Relaxed structures from a DFT study of SiC adsorbed on Ir(111)

They can include metastable forms and reference structures, such as a clean host or a free molecule. Learned potentials proposed many of the starting structures, and made any amorphous part.

A slab (CIr96Si), relaxed in rev-vdW-DF2 with the first 64 atoms held:
98
Lattice="10.9144 0 0 -5.4572 9.4522 0 0 0 25" pbc="T T F"
Ir 1.364 0.788 6
Ir 4.093 0.788 6
Ir 6.822 0.788 6
Ir 9.55 0.788 6
Ir 0 3.151 6
Ir 2.729 3.151 6
Ir 5.457 3.151 6
Ir 8.186 3.151 6
Ir -1.364 5.514 6
Ir 1.364 5.514 6
Ir 4.093 5.514 6
Ir 6.822 5.514 6
Ir -2.729 7.877 6
Ir 0 7.877 6
Ir 2.729 7.877 6
Ir 5.457 7.877 6
Ir 0 0 8.228
Ir 2.729 0 8.228
Ir 5.457 0 8.228
Ir 8.186 0 8.228
Ir -1.364 2.363 8.228
Ir 1.364 2.363 8.228
Ir 4.093 2.363 8.228
Ir 6.822 2.363 8.228
Ir -2.729 4.726 8.228
Ir 0 4.726 8.228
Ir 2.729 4.726 8.228
Ir 5.457 4.726 8.228
Ir -4.093 7.089 8.228
Ir -1.364 7.089 8.228
Ir 1.364 7.089 8.228
Ir 4.093 7.089 8.228
Ir 0 1.575 10.456
Ir 2.729 1.575 10.456
Ir 5.457 1.575 10.456
Ir 8.186 1.575 10.456
Ir -1.364 3.938 10.456
Ir 1.364 3.938 10.456
Ir 4.093 3.938 10.456
Ir 6.822 3.938 10.456
Ir -2.729 6.301 10.456
Ir 0 6.301 10.456
Ir 2.729 6.301 10.456
Ir 5.457 6.301 10.456
Ir -4.093 8.665 10.456
Ir -1.364 8.665 10.456
Ir 1.364 8.665 10.456
Ir 4.093 8.665 10.456
Ir 1.364 0.788 12.684
Ir 4.093 0.788 12.684
Ir 6.822 0.788 12.684
Ir 9.55 0.788 12.684
Ir 0 3.151 12.684
Ir 2.729 3.151 12.684
Ir 5.457 3.151 12.684
Ir 8.186 3.151 12.684
Ir -1.364 5.514 12.684
Ir 1.364 5.514 12.684
Ir 4.093 5.514 12.684
Ir 6.822 5.514 12.684
Ir -2.729 7.877 12.684
Ir 0 7.877 12.684
Ir 2.729 7.877 12.684
Ir 5.457 7.877 12.684
Ir -1.358 2.357 14.896
Ir 1.365 2.362 14.9
Ir 4.092 2.363 14.896
Ir 6.824 2.362 14.901
Ir -2.724 4.726 14.896
Ir 0.012 4.727 14.895
Ir 2.745 4.738 14.917
Ir 5.458 4.728 14.894
Ir -1.362 7.087 14.907
Ir 1.383 7.088 14.911
Ir 4.097 7.09 14.874
Ir 6.818 7.092 14.919
Ir -2.727 9.45 14.885
Ir 0.002 9.446 14.897
Ir 2.729 9.446 14.891
Ir 5.462 9.434 14.924
Ir 0.012 1.605 17.091
Ir 2.737 1.569 17.077
Ir 5.465 1.567 17.079
Ir 8.194 1.581 17.079
Ir -1.345 3.933 17.079
Ir 1.377 3.936 17.086
Ir 4.112 3.885 17.077
Ir 6.842 3.917 17.082
Ir 5.543 6.231 17.147
Ir -2.68 6.274 17.091
Ir 0.018 6.29 17.088
Ir -1.355 8.662 17.078
Ir 1.335 8.687 17.072
Ir 2.698 6.272 17.193
Ir -4.042 8.673 17.165
Ir 4.078 8.737 17.153
C 4.1 7.049 18.302
Si 5.589 7.994 19.105

A slab (CIr96Si), relaxed in rev-vdW-DF2 with the first 64 atoms held:
98
Lattice="10.9144 0 0 -5.4572 9.4522 0 0 0 25" pbc="T T F"
Ir 1.364 0.788 6
Ir 4.093 0.788 6
Ir 6.822 0.788 6
Ir 9.55 0.788 6
Ir 0 3.151 6
Ir 2.729 3.151 6
Ir 5.457 3.151 6
Ir 8.186 3.151 6
Ir -1.364 5.514 6
Ir 1.364 5.514 6
Ir 4.093 5.514 6
Ir 6.822 5.514 6
Ir -2.729 7.877 6
Ir 0 7.877 6
Ir 2.729 7.877 6
Ir 5.457 7.877 6
Ir 0 0 8.228
Ir 2.729 0 8.228
Ir 5.457 0 8.228
Ir 8.186 0 8.228
Ir -1.364 2.363 8.228
Ir 1.364 2.363 8.228
Ir 4.093 2.363 8.228
Ir 6.822 2.363 8.228
Ir -2.729 4.726 8.228
Ir 0 4.726 8.228
Ir 2.729 4.726 8.228
Ir 5.457 4.726 8.228
Ir -4.093 7.089 8.228
Ir -1.364 7.089 8.228
Ir 1.364 7.089 8.228
Ir 4.093 7.089 8.228
Ir 0 1.575 10.456
Ir 2.729 1.575 10.456
Ir 5.457 1.575 10.456
Ir 8.186 1.575 10.456
Ir -1.364 3.938 10.456
Ir 1.364 3.938 10.456
Ir 4.093 3.938 10.456
Ir 6.822 3.938 10.456
Ir -2.729 6.301 10.456
Ir 0 6.301 10.456
Ir 2.729 6.301 10.456
Ir 5.457 6.301 10.456
Ir -4.093 8.665 10.456
Ir -1.364 8.665 10.456
Ir 1.364 8.665 10.456
Ir 4.093 8.665 10.456
Ir 1.364 0.788 12.684
Ir 4.093 0.788 12.684
Ir 6.822 0.788 12.684
Ir 9.55 0.788 12.684
Ir 0 3.151 12.684
Ir 2.729 3.151 12.684
Ir 5.457 3.151 12.684
Ir 8.186 3.151 12.684
Ir -1.364 5.514 12.684
Ir 1.364 5.514 12.684
Ir 4.093 5.514 12.684
Ir 6.822 5.514 12.684
Ir -2.729 7.877 12.684
Ir 0 7.877 12.684
Ir 2.729 7.877 12.684
Ir 5.457 7.877 12.684
Ir 0.015 0.002 14.9
Ir 5.46 0.002 14.895
Ir 8.194 0.002 14.896
Ir -1.357 2.364 14.895
Ir 1.367 2.355 14.897
Ir 4.088 2.358 14.898
Ir 6.823 2.369 14.899
Ir -2.724 4.728 14.9
Ir 0.006 4.715 14.903
Ir 2.728 4.712 14.91
Ir 5.458 4.728 14.897
Ir -4.088 7.101 14.901
Ir -1.365 7.088 14.904
Ir 1.368 7.083 14.891
Ir 4.101 7.09 14.902
Ir -2.731 9.448 14.898
Ir 5.478 1.575 17.078
Ir 8.189 1.573 17.074
Ir -1.379 3.945 17.078
Ir 4.128 3.939 17.079
Ir 6.829 3.945 17.076
Ir -2.727 6.309 17.081
Ir 0.014 6.297 17.079
Ir 2.746 6.297 17.079
Ir 5.477 6.314 17.076
Ir -1.301 8.633 17.081
Ir 4.057 8.641 17.079
Ir 1.379 8.659 17.075
Ir -0.075 1.59 17.188
Ir 2.83 1.568 17.183
Ir 1.372 3.985 17.165
Ir -4.071 8.632 17.217
C 1.352 0.739 18.379
Si 1.43 2.517 19.084
